Relaxed structures from a DFT study of Y on Ge's site in Ge (Fd-3m)

They can include metastable forms and reference structures, such as a clean host or a free molecule. Learned potentials proposed many of the starting structures, and made any amorphous part.

A periodic cell (Ge215Y, charge +1), relaxed in HSE06:
216
Lattice="-16.9712 0.0001 0 -0.0001 16.9732 0 0 0 -16.9735" pbc="T T T"
Ge -16.252 0.707 -16.254
Ge -4.966 0.691 -16.269
Ge -13.451 3.534 -16.271
Ge -2.13 3.528 -16.289
Ge -16.267 6.363 -16.269
Ge -10.617 6.367 -16.265
Ge -4.95 6.377 -16.254
Ge -13.438 9.192 -16.265
Ge -7.784 9.201 -16.257
Ge -2.124 9.179 -16.271
Ge -16.263 12.013 -16.265
Ge -10.606 12.024 -16.254
Ge -13.429 14.846 -16.257
Ge -7.782 14.848 -16.266
Ge -10.637 0.701 -16.236
Ge -7.806 3.527 -16.241
Ge -4.956 11.992 -16.236
Ge -2.13 14.824 -16.24
Ge -0.72 2.113 -14.862
Ge -3.545 4.938 -14.862
Ge -14.854 4.95 -14.856
Ge -0.708 7.775 -14.856
Ge -12.042 2.125 -14.844
Ge -6.367 2.117 -14.849
Ge -9.206 4.963 -14.838
Ge -12.023 7.784 -14.848
Ge -6.372 7.794 -14.837
Ge -14.846 10.606 -14.848
Ge -9.191 10.617 -14.836
Ge -3.533 10.588 -14.844
Ge -12.012 13.439 -14.836
Ge -6.367 13.436 -14.848
Ge -0.695 13.423 -14.838
Ge -14.835 16.258 -14.837
Ge -9.194 16.263 -14.848
Ge -3.541 16.263 -14.849
Ge -16.269 3.534 -13.453
Ge -2.124 6.36 -13.453
Ge -13.418 0.704 -13.42
Ge -7.781 0.704 -13.435
Ge -2.124 0.702 -13.438
Ge -10.621 3.538 -13.437
Ge -4.955 3.534 -13.438
Ge -13.438 6.366 -13.439
Ge -7.784 6.375 -13.431
Ge -16.263 9.192 -13.44
Ge -10.606 9.199 -13.432
Ge -4.953 9.211 -13.42
Ge -13.43 12.024 -13.432
Ge -7.775 12.035 -13.419
Ge -2.119 12.009 -13.437
Ge -16.254 14.846 -13.431
Ge -4.954 14.849 -13.435
Ge -10.595 14.855 -13.419
Ge -14.842 2.125 -12.044
Ge -9.2 2.124 -12.031
Ge -3.537 2.121 -12.028
Ge -12.021 4.96 -12.022
Ge -6.367 4.956 -12.029
Ge -0.705 4.953 -12.039
Ge -14.846 7.784 -12.025
Ge -9.191 7.795 -12.014
Ge -3.533 7.788 -12.044
Ge -12.014 10.616 -12.015
Ge -6.359 10.638 -11.993
Ge -0.698 10.609 -12.022
Ge -14.834 13.439 -12.014
Ge -3.533 13.43 -12.032
Ge -9.178 13.452 -11.997
Ge -11.991 16.271 -11.993
Ge -6.358 16.272 -12.019
Ge -0.701 16.263 -12.029
Ge -16.233 0.701 -10.639
Ge -10.567 0.717 -10.568
Ge -4.945 0.712 -10.605
Ge -13.435 3.538 -10.622
Ge -7.795 3.545 -10.627
Ge -2.116 3.542 -10.629
Ge -16.263 6.367 -10.619
Ge -10.606 6.377 -10.607
Ge -4.956 6.396 -10.639
Ge -13.43 9.199 -10.608
Ge -7.775 9.212 -10.597
Ge -2.119 9.194 -10.622
Ge -16.252 12.024 -10.607
Ge -10.596 12.034 -10.597
Ge -4.941 12.063 -10.568
Ge -2.113 14.835 -10.627
Ge -13.417 14.855 -10.597
Ge -7.756 14.874 -10.576
Ge -0.66 2.133 -9.253
Ge -3.524 4.998 -9.253
Ge -12.03 2.125 -9.201
Ge -6.38 2.138 -9.218
Ge -14.836 4.963 -9.208
Ge -9.198 4.955 -9.199
Ge -12.012 7.795 -9.192
Ge -6.367 7.783 -9.195
Ge -0.695 7.793 -9.208
Ge -14.834 10.617 -9.192
Ge -9.178 10.634 -9.179
Ge -3.533 10.6 -9.201
Ge -0.703 13.432 -9.199
Ge -11.995 13.452 -9.179
Ge -3.52 16.25 -9.218
Ge -14.846 16.263 -9.195
Ge -6.336 13.506 -9.125
Ge -9.123 16.294 -9.125
Ge -2.053 0.698 -7.88
Ge -4.959 3.605 -7.88
Ge -13.433 0.704 -7.782
Ge -16.238 3.527 -7.807
Ge -10.625 3.545 -7.796
Ge -13.429 6.375 -7.785
Ge -7.782 6.365 -7.783
Ge -2.13 6.391 -7.807
Ge -16.254 9.201 -7.785
Ge -10.595 9.212 -7.776
Ge -4.953 9.197 -7.782
Ge -13.417 12.035 -7.776
Ge -2.113 12.004 -7.796
Ge -7.756 12.055 -7.757
Ge -16.264 14.848 -7.783
Ge -10.574 14.874 -7.757
Ge -7.671 0.741 -7.672
Ge -4.917 14.959 -7.672
Ge -3.612 2.045 -6.633
Ge -14.847 2.117 -6.368
Ge -9.217 2.138 -6.381
Ge -6.374 4.938 -6.375
Ge -12.027 4.956 -6.368
Ge -0.664 4.994 -6.434
Ge -14.835 7.794 -6.373
Ge -9.194 7.783 -6.368
Ge -3.54 7.782 -6.368
Ge -11.991 10.639 -6.36
Ge -6.358 10.612 -6.359
Ge -0.701 10.602 -6.368
Ge -14.846 13.436 -6.368
Ge -3.52 13.413 -6.382
Ge -12.018 16.272 -6.359
Ge -0.72 16.256 -6.375
Ge -9.124 13.506 -6.337
Ge -6.112 16.517 -6.113
Ge -2.101 3.557 -5.081
Ge -16.267 0.691 -4.967
Ge -13.436 3.534 -4.956
Ge -7.879 3.605 -4.96
Ge -16.252 6.377 -4.951
Ge -10.638 6.396 -4.957
Ge -4.966 6.362 -4.967
Ge -13.418 9.211 -4.954
Ge -7.781 9.197 -4.954
Ge -2.124 9.193 -4.956
Ge -16.233 11.992 -4.957
Ge -13.433 14.849 -4.954
Ge -2.053 14.751 -4.96
Ge -10.603 0.712 -4.946
Ge -4.945 12.026 -4.946
Ge -10.567 12.063 -4.941
Ge -7.671 14.959 -4.917
Y -3.983 1.674 -3.984
Ge -6.632 2.045 -3.613
Ge -0.729 2.098 -3.56
Ge -3.559 4.929 -3.56
Ge -3.612 15.998 -3.613
Ge -12.026 2.121 -3.537
Ge -14.86 4.938 -3.545
Ge -9.252 4.998 -3.525
Ge -12.042 7.788 -3.533
Ge -6.367 7.782 -3.541
Ge -0.72 7.769 -3.545
Ge -14.842 10.588 -3.533
Ge -9.2 10.6 -3.533
Ge -3.537 10.603 -3.537
Ge -12.03 13.43 -3.533
Ge -6.381 13.413 -3.52
Ge -0.66 13.378 -3.525
Ge -9.217 16.25 -3.52
Ge -14.847 16.263 -3.541
Ge -2.1 0.578 -2.101
Ge -13.436 0.702 -2.124
Ge -7.879 0.698 -2.053
Ge -16.286 3.528 -2.13
Ge -10.627 3.542 -2.116
Ge -5.08 3.557 -2.101
Ge -2.13 6.343 -2.13
Ge -13.451 6.36 -2.124
Ge -7.806 6.391 -2.131
Ge -16.269 9.179 -2.124
Ge -10.621 9.194 -2.12
Ge -4.955 9.193 -2.124
Ge -13.435 12.009 -2.12
Ge -7.795 12.004 -2.113
Ge -2.116 12.003 -2.116
Ge -16.238 14.825 -2.131
Ge -10.626 14.835 -2.113
Ge -4.96 14.751 -2.053
Ge -14.86 2.113 -0.72
Ge -9.252 2.133 -0.66
Ge -3.559 2.098 -0.729
Ge -0.713 4.945 -0.713
Ge -12.037 4.953 -0.705
Ge -6.433 4.994 -0.664
Ge -14.854 7.775 -0.708
Ge -9.206 7.793 -0.695
Ge -3.545 7.769 -0.72
Ge -12.021 10.609 -0.698
Ge -6.367 10.602 -0.701
Ge -0.705 10.592 -0.705
Ge -14.836 13.424 -0.695
Ge -9.198 13.432 -0.703
Ge -3.524 13.378 -0.66
Ge -0.664 16.197 -0.664
Ge -12.027 16.263 -0.701
Ge -6.374 16.256 -0.72
